Relaxed surfaces of Rb4Hf4Ge3O16 (P1)

Miller indices refer to the conventional cell with roughly a = 8.3 Å, b = 8.2 Å, c = 8.2 Å, alpha = 90.0°, beta = 89.6°, gamma = 90.2°. A slab's termination, or an adsorbate's site, needn't be the most stable one. Unless it was free, the lattice is the bulk crystal's, which may come from another functional.

A (100) slab (6 Ge, 8 Hf, 32 O and 8 Rb atoms), relaxed in r2SCAN with the first 23 atoms held:
54
Lattice="8.2508 0 0 -0.0538 8.2403 0 0 0 32.4747" pbc="T T F"
Ge 4.069 8.233 13.033
Ge -0.008 4.132 13.072
Rb 4.61 3.759 13.387
O 7.296 0.949 14.002
O 4.977 7.103 14.017
O 0.896 7.275 13.99
O 3.155 0.962 14.136
O 1.095 3.222 14.078
O 7.183 5.06 14.116
Hf 1.118 1.206 14.195
Hf 7.02 7.093 14.205
Rb 2.858 6.836 15.961
O 1.054 0.973 16.233
O 7.114 7.185 16.242
Ge 8.148 0.042 17.181
Rb 7.685 4.559 17.682
O 7.205 1.151 18.136
O 0.911 7.249 18.145
Rb 2.867 1.52 18.451
Hf 7.064 1.169 20.163
O 0.94 5.072 20.228
Hf 1.057 7.091 20.194
O 3.073 7.344 20.193
O 6.241 6.286 9.169
Rb 4.058 8.036 9.407
Rb 8.026 4.129 9.474
O 6.99 0.835 9.908
O 0.767 7.044 9.905
Ge 7.28 7.339 9.974
Hf 7.089 1.255 11.924
Hf 1.206 7.083 11.931
O 3.179 7.251 11.883
O 7.202 7.271 11.897
O 7.168 3.239 11.995
O 0.977 5.081 11.99
O 0.908 0.945 12.08
O 5.066 1.108 12.08
O 0.837 0.907 20.282
O 7.151 3.185 20.289
O 7.102 7.212 20.277
O 5.003 1.097 20.375
Ge -0.012 4.098 21.357
Ge 3.995 8.239 21.375
O 7.17 0.864 22.246
Rb 4.672 3.4 22.234
Hf 6.928 7.031 22.212
O 0.761 7.216 22.239
O 7.115 5.035 22.348
O 3.064 0.948 22.439
O 1.015 3.168 22.378
O 4.907 7.119 22.392
Hf 1.006 1.145 22.728
O 1 0.792 24.532
Rb 2.635 7.033 24.526

A (010) slab (12 Ge, 16 Hf, 64 O and 16 Rb atoms), relaxed in r2SCAN with the first 42 atoms held:
108
Lattice="8.2405 0 0 0.0328 16.5844 0 0 0 32.4278" pbc="T T F"
Rb 3.764 3.676 12.538
Rb 3.78 11.968 12.538
Ge 0.044 4.178 12.97
Ge 0.061 12.47 12.97
Ge 4.195 8.287 13.083
Ge 4.211 16.579 13.083
O 7.329 0.98 14.011
O 1.084 3.216 14.033
O 1.058 7.371 14.009
O 7.346 9.272 14.011
O 1.101 11.508 14.033
O 1.074 15.664 14.009
O 3.262 1.134 14.053
O 7.36 5.129 14.131
O 3.278 9.426 14.053
O 7.377 13.421 14.131
Hf 1.243 1.167 14.183
Hf 7.129 7.167 14.192
O 5.112 7.284 14.182
Hf 1.26 9.459 14.183
Hf 7.145 15.459 14.192
O 5.129 15.576 14.182
Rb 6.826 2.915 15.953
Rb 1.51 5.404 15.972
Rb 6.842 11.207 15.953
Rb 1.527 13.697 15.972
O 1.003 1.174 16.201
O 7.385 7.231 16.227
O 1.019 9.466 16.201
O 7.402 15.523 16.227
Ge 0.104 0.043 17.185
Ge 0.12 8.336 17.185
Rb 4.598 7.982 17.699
Rb 4.615 16.275 17.699
O 7.202 1.006 18.108
O 1.257 7.354 18.089
O 7.218 9.298 18.108
O 1.273 15.646 18.089
Hf 1.28 7.17 20.132
Hf 1.297 15.462 20.132
Hf 7.204 1.213 20.152
Hf 7.22 9.505 20.152
Rb 3.446 14.158 9.143
Rb 4.272 8.412 9.346
O 6.057 14.457 9.486
O 2.438 10.5 9.663
O 7.02 0.663 9.982
O 1.481 7.735 9.984
O 7.677 9.644 9.99
O 0.746 15.256 9.977
Ge 1.186 9.487 10.127
Ge 7.222 15.496 10.059
Hf 7.116 1.281 11.862
Hf 1.243 7.062 11.867
O 5.091 9.276 11.941
Hf 7.07 9.509 11.903
Hf 1.317 15.452 11.893
O 7.162 3.277 12.013
O 1.145 5.079 11.966
O 3.306 15.537 12.002
O 0.974 0.953 12.113
O 3.245 7.184 12.139
O 7.403 7.391 12.128
O 1.065 9.341 12.054
O 1.214 13.418 12.103
O 7.328 15.588 12.061
O 5.14 1.102 12.152
O 7.116 11.495 12.18
O 5.145 0.996 20.315
O 7.229 3.219 20.32
O 1.201 5.143 20.266
O 3.328 7.335 20.335
O 1.168 9.376 20.315
O 5.209 9.406 20.343
O 7.344 15.579 20.319
O 0.971 0.922 20.352
O 7.513 7.456 20.371
O 7.343 11.505 20.415
O 1.163 13.462 20.402
O 3.312 15.493 20.355
Rb 3.69 3.558 20.781
Rb 4.001 12.271 21.056
Ge 0.101 4.197 21.246
Ge 4.283 8.341 21.398
Ge 0.138 12.479 21.429
Ge 4.234 16.57 21.392
Hf 1.336 9.53 22.231
Hf 7.179 15.408 22.232
O 7.294 0.928 22.283
O 1.123 3.221 22.306
O 1.196 7.446 22.268
O 7.523 9.333 22.318
O 0.999 15.64 22.315
O 3.226 1.014 22.411
O 7.448 5.141 22.418
O 1.249 11.542 22.434
O 5.257 7.414 22.5
O 3.369 9.442 22.46
O 7.327 13.421 22.487
O 5.152 15.547 22.508
Hf 1.177 1.182 22.628
Hf 7.29 7.184 22.628
Rb 6.931 2.849 24.205
Rb 1.576 5.603 24.216
Rb 5.73 9.482 24.438
Rb 2.814 15.503 24.442
O 1.008 1.128 24.506
O 7.523 7.295 24.5

A (1-11) slab (9 Ge, 12 Hf, 48 O and 12 Rb atoms), relaxed in r2SCAN with the first 35 atoms held:
81
Lattice="11.623 0 0 -5.8064 10.1332 0 0 0 30.327" pbc="T T F"
Rb 5.918 0.648 12.48
O -0.012 1.564 12.737
O -4.439 9.348 12.699
O 4.477 9.345 12.697
O 2.91 1.801 12.82
O 8.656 1.766 12.803
O 5.899 6.648 12.761
Rb 1.06 4.155 12.996
Hf 11.596 0.011 14.157
Ge 5.778 6.701 14.498
Ge 2.905 1.685 14.574
Ge 8.745 1.719 14.554
Rb -2.702 8.35 14.638
O 4.366 0.808 14.996
O 7.315 0.826 15.057
O 8.878 3.36 15.141
O 4.31 5.977 15.102
O 1.574 0.728 15.181
O 10.082 0.809 15.236
O 2.744 3.319 15.188
O 7.255 6.018 15.177
O 5.798 8.343 15.159
O 5.821 3.384 15.307
Rb 2.851 8.453 16.121
Hf 5.816 1.471 16.291
Hf 4.178 4.31 16.272
Hf 7.465 4.283 16.25
Rb 0.114 4.01 17.267
O 4.479 2.574 17.484
O 7.187 2.576 17.486
O 5.807 4.926 17.524
O 0.095 10.011 17.548
O 2.851 5.128 17.59
O -2.895 5.163 17.607
Rb 6.879 7.517 17.782
Rb 0.076 9.676 8.167
Rb 2.923 5.13 9.04
O 0.18 5.012 9.059
O 1.433 7.629 9.205
O -1.487 7.756 9.205
O 10.072 2.526 10.186
Ge -0.257 3.704 10.166
Hf -0.156 6.7 10.381
O -4.18 7.578 10.441
O 1.248 2.807 10.51
O 4.105 7.498 10.46
Ge -2.594 8.321 10.487
O -2.715 10.08 10.451
O 5.786 10.129 10.524
Ge 2.466 8.129 10.572
O 2.547 9.895 10.661
Hf 9.925 0.888 11.43
Hf 1.598 0.96 11.449
O -0.746 4.956 11.372
Hf 5.785 8.221 11.439
O 1.388 7.251 11.696
O -1.543 7.661 11.757
Rb 8.25 4.969 12.156
Hf 5.83 3.382 18.896
Ge 5.848 0.032 19.287
Ge -2.886 5.088 19.342
Ge 3.038 5.073 19.327
Rb 8.975 1.733 19.456
O 0.337 6.862 19.57
O 3.432 6.802 19.696
O -3.252 6.735 19.84
O 5.772 1.643 19.932
O -1.356 4.419 19.903
O 7.43 4.128 19.987
O 1.619 9.63 19.952
O 4.372 4.224 20.055
O 1.61 4.389 20.122
O -1.287 9.365 20.091
Hf 1.862 7.72 20.404
Rb 3.067 1.652 20.888
Hf 0.041 5.52 20.98
Hf -2.287 7.938 21.083
Rb 6.022 6.32 21.525
O -3.725 8.742 21.91
O -1.365 6.456 22.018
O 1.446 6.691 21.957

A (-111) slab (9 Ge, 12 Hf, 48 O and 12 Rb atoms), relaxed in r2SCAN with the first 37 atoms held:
81
Lattice="11.6839 0 0 5.8391 10.1378 0 0 0 30.6534" pbc="T T F"
Rb 15.756 7.999 12.71
O 5.72 0.17 12.889
O 8.687 4.985 12.89
O 14.644 5.185 12.865
Rb 5.812 4.583 12.956
O 11.645 5.286 12.972
O 10.274 7.592 12.97
O 12.976 7.636 12.965
Rb 2.852 1.005 13.184
Rb 9.321 2.141 13.409
Hf 11.621 8.727 14.15
Hf 9.984 5.904 14.191
Hf 13.243 5.855 14.206
O 11.653 1.848 15.231
O 11.625 6.822 15.187
O 7.271 9.359 15.207
O 15.87 9.452 15.203
O 10.17 4.205 15.317
O 14.636 6.92 15.274
O 10.064 9.376 15.333
O 13.147 4.253 15.433
O 8.644 6.805 15.424
O 13.04 9.355 15.461
Ge 11.657 3.468 15.902
Ge 8.629 8.488 15.871
Ge 14.533 8.559 15.901
Hf 11.604 0.09 16.268
Rb 4.046 1.272 17.469
O 11.533 3.581 17.649
O 14.5 8.396 17.65
O 8.773 8.596 17.625
O 1.265 0.909 17.725
O 10.248 0.865 17.73
Rb 11.625 7.994 17.716
O 5.774 8.697 17.731
Rb 8.665 4.416 17.944
Rb 3.45 5.552 18.168
O 5.826 1.718 8.411
O 4.361 4.221 8.373
O 7.286 4.223 8.374
Hf 5.821 5.15 9.328
Hf 4.309 2.519 9.412
Hf 7.352 2.5 9.406
Rb 11.661 3.814 9.528
Rb 8.844 8.371 10.138
O 5.83 3.409 10.444
O 10.135 5.934 10.503
O 13.162 5.877 10.482
O 11.578 8.591 10.528
O 4.272 0.826 10.605
O 2.815 3.373 10.608
O 8.879 3.38 10.563
O 4.395 5.899 10.647
O 7.287 5.926 10.623
O 7.301 0.906 10.684
Ge 5.818 0.084 11.141
Ge 8.752 5.058 11.131
Ge 14.576 5.075 11.11
Hf 11.702 6.834 11.549
Hf 11.573 2.009 18.963
Hf 7.398 9.325 19.021
Hf 15.809 9.305 18.952
O 5.969 5.114 19.17
O 4.092 3.09 19.29
O 11.606 0.11 19.955
O 2.95 0.435 19.961
O 9.96 2.698 19.994
O 4.441 7.545 20.043
O 8.673 0.137 20.16
O 7.245 7.622 20.151
O 13.044 2.721 20.279
Ge 5.884 6.534 20.254
Ge 3.02 2.145 20.407
O 7.165 2.609 20.606
Hf 5.521 3.677 20.702
Ge 8.717 1.757 20.901
O 5.647 5.464 21.668
O 4.039 2.656 21.758
O 9.258 1.648 22.515
Rb 11.316 3.357 22.451
Rb 16.086 9.236 22.477
